Relaxed surfaces of Na4SnO4 (P-1)

Miller indices refer to the conventional cell with roughly a = 5.9 Å, b = 5.9 Å, c = 8.8 Å, alpha = 82.1°, beta = 71.2°, gamma = 68.5°. A slab's termination, or an adsorbate's site, needn't be the most stable one. Unless it was free, the lattice is the bulk crystal's, which may come from another functional.

A (011) slab (24 Na, 24 O and 6 Sn atoms), relaxed in r2SCAN:
54
Lattice="5.859 0 0 -0.6995 9.8846 0 0 0 27.88" pbc="T T F"
Na 1.517 5.202 7.467
O 0.436 7.128 7.796
Na -0.25 9.278 7.791
O 0.607 3.201 8.016
Na 4.315 3.693 8.382
O 3.394 5.805 8.561
Na 2.345 8.075 8.565
O 2.133 0.325 8.888
Sn 5.016 6.699 9.214
Sn 1.47 2.12 9.38
O 4.359 8.51 9.723
Na 4.098 0.701 10.244
O 3.061 2.984 10.168
Na 2.226 5.188 10.505
O -0.019 5.729 10.699
O 0.304 1.772 10.947
Na 0.39 9.415 10.919
Na 4.94 3.698 11.295
Na 3.704 8.03 11.984
O 3.193 0.078 12.316
Na 2.363 2.313 12.349
O 2.698 6.041 12.576
Na 0.469 6.522 12.801
Na 5.234 1.165 13.01
O -0.269 8.733 13.101
O 4.226 3.268 13.466
Sn 1.328 9.598 13.866
Sn 3.555 5.05 14.014
O 1.356 1.496 14.414
O 5.151 5.916 14.779
Na 0.348 3.599 14.87
Na 4.414 8.127 15.079
O 2.185 8.608 15.304
Na 3.219 2.451 15.531
O 2.39 4.686 15.564
Na 1.179 6.619 15.896
Na 0.642 1.066 16.585
O 5.278 2.992 16.933
Na 4.492 5.234 16.961
O 4.902 8.92 17.181
Na 2.657 9.461 17.375
Na 1.484 4.063 17.636
O 2.521 1.78 17.712
O 0.523 6.139 18.157
Sn 4.112 2.644 18.5
Sn -0.133 7.95 18.666
O 3.449 4.44 18.992
Na 2.537 6.574 19.315
O 1.488 8.844 19.319
Na 1.267 1.072 19.498
O 4.975 1.563 19.864
Na 5.133 5.371 20.089
O 4.446 7.521 20.084
Na 3.365 9.447 20.413

A (01-1) slab (24 Na, 24 O and 6 Sn atoms), relaxed in r2SCAN:
54
Lattice="5.859 0 0 0.8628 10.0628 0 0 0 28.1846" pbc="T T F"
Na 3.437 6.474 7.74
Na 2.156 2.008 7.927
O 3.052 4.288 7.944
O 2.152 9.859 8.272
Na 0.824 8.115 8.65
Na 4.846 3.15 8.891
O 4.558 7.803 9.09
O 4.001 1.076 9.176
Sn 3.727 9.551 9.376
Sn 2.244 4.513 9.725
O 1.027 2.984 9.945
O 1.467 6.3 9.917
Na 0.205 0.833 10.255
Na 5.076 6.19 10.632
O 3.782 4.168 10.92
Na 3.174 1.879 11.196
O 3.056 9.725 11.242
Na 2.419 7.523 11.676
Na 5.734 3.419 11.923
O 5.089 1.265 12.452
Na 4.948 9.095 12.513
O 4.304 6.804 12.771
Na 3.125 4.761 13.059
Na 1.209 0.078 13.309
O 0.881 4.737 13.504
O 1.195 8.013 13.59
Sn 5.889 6.451 13.879
Sn 4.43 1.457 14.306
O 4.128 9.958 14.595
O 3.579 3.171 14.68
Na 3.251 7.83 14.875
Na 1.335 3.146 15.125
O 0.156 1.104 15.414
O 5.23 6.642 15.733
Na 6.233 8.876 15.672
Na 4.585 4.488 16.261
Na 2.041 0.385 16.508
O 2.267 8.246 16.943
Na 1.286 6.029 16.988
O 0.678 3.74 17.265
Na 5.243 1.718 17.553
Na 4.255 7.075 17.93
O 3.433 4.923 18.239
O 2.993 1.608 18.268
Sn 2.216 3.395 18.46
Sn 1.596 8.419 18.809
O 6.318 6.831 19.008
O 5.761 0.105 19.095
Na 5.473 4.757 19.293
Na 4.499 9.856 19.534
O 3.171 8.112 19.912
O 1.408 3.62 20.241
Na 2.304 5.9 20.257
Na 1.023 1.434 20.444

A (110) slab (24 Na, 24 O and 6 Sn atoms), relaxed in r2SCAN:
54
Lattice="6.6043 0 0 -1.4656 8.6946 0 0 0 28.7569" pbc="T T F"
Na 0.104 1.79 7.437
O 5.147 0.389 8.055
Na 1.949 7.483 8.346
Na 4.976 7.157 8.584
O 0.211 5.908 8.838
O 1.244 2.878 8.88
O 3.343 5.624 8.904
Na 5.135 4.245 9.083
Sn 1.679 4.699 9.402
Sn 4.974 0.772 9.989
Na 1.641 1.275 10.498
O 4.911 2.61 10.611
O 1.913 8.459 10.581
O 5.022 8.387 10.676
Na 0.221 6.929 11.073
Na 3.333 6.656 11.216
O 1.684 4.914 11.372
Na -0.04 3.439 12.013
Na 3.343 3.376 12.068
O 1.617 1.906 12.713
Na -0.008 0.159 12.946
Na 1.707 8.629 13.05
O 4.956 4.209 13.474
O 0.006 7.067 13.474
O 3.469 7.128 13.516
Na 1.728 5.55 13.6
Sn 5.03 6.054 14.088
Sn 1.635 2.131 14.669
O 3.197 1.057 15.241
Na 4.938 2.635 15.157
O 0.055 1.119 15.283
O 1.71 3.976 15.283
Na 3.493 8.25 15.707
Na 0.07 8.027 15.81
O 5.049 6.279 16.044
Na 0.102 4.746 16.744
Na 3.322 4.809 16.689
O 4.982 3.271 17.385
Na 3.332 1.529 17.541
Na -0.159 1.256 17.684
O 1.754 5.575 18.146
O 0.178 8.493 18.081
O 3.288 8.42 18.175
Na 5.025 6.91 18.259
Sn 1.692 7.414 18.767
Sn 4.986 3.486 19.355
Na 1.531 3.94 19.674
O -0.15 2.278 19.919
O 3.323 2.561 19.853
O 5.422 5.307 19.877
Na 1.69 1.028 20.172
Na 4.717 0.702 20.411
O 1.519 7.796 20.702
Na -0.043 6.395 21.32

A (101) slab (16 Na, 16 O and 4 Sn atoms), relaxed in r2SCAN:
36
Lattice="5.8706 0 0 -0.9506 8.8203 0 0 0 24.6746" pbc="T T F"
Na 1.441 1.994 7.563
O 0.489 0.209 8.248
Na 4.469 4.099 8.313
O 3.622 6.114 8.266
Na 1.484 5.703 8.609
O 3.273 2.292 8.874
O 0.587 3.644 9.247
Sn 4.598 7.523 9.177
Na 2.448 0.049 9.582
Na 5.269 1.586 9.8
O 0.289 6.813 10.18
Sn 2.145 3.016 10.318
O 3.493 8.315 10.64
Na 5.316 4.872 11.116
O 1.512 1.459 11.33
O 3.063 4.381 11.357
Na 2.227 6.506 11.376
Na -0.434 8.305 12.093
Na 3.383 0.49 12.582
Na 0.722 2.289 13.299
O -0.114 4.414 13.317
O 1.437 7.336 13.345
Na 3.503 3.923 13.558
O 5.326 0.48 14.035
Sn 0.804 5.779 14.356
O 2.659 1.982 14.495
Na 3.55 7.209 14.875
Na 0.501 8.746 15.093
O 2.362 5.151 15.428
Sn 4.221 1.272 15.498
O -0.325 6.503 15.8
Na 1.464 3.092 16.065
O 5.198 2.681 16.409
Na 4.35 4.696 16.361
O 2.459 8.586 16.427
Na 1.508 6.801 17.112
